Relaxed crystal structures

GaAlTe5 (I-4), relaxed in r2SCAN:
{"group": "I-4", "cell": {"a": 8.175, "c": 6.919}, "sites": [["Al", "2a", 0, 0, 0], ["Ga", "2b", 0, 0, 0.5], ["Te", "2c", 0, 0.5, 0.25], ["Te", "8g", 0.1754, 0.1718, 0.25]]}

LiGaSiTe4 (I-4), relaxed in r2SCAN:
{"group": "I-4", "cell": {"a": 5.804, "c": 12.891}, "sites": [["Ga", "2a", 0, 0, 0], ["Si", "2b", 0, 0, 0.5], ["Li", "2c", 0, 0.5, 0.25], ["Te", "8g", 0.2762, 0.2438, 0.1233]]}

AgAlSiTe4 (I-4), relaxed in r2SCAN:
{"group": "I-4", "cell": {"a": 5.845, "c": 12.812}, "sites": [["Al", "2a", 0, 0, 0], ["Si", "2b", 0, 0, 0.5], ["Ag", "2c", 0, 0.5, 0.25], ["Te", "8g", 0.281, 0.2377, 0.1235]]}
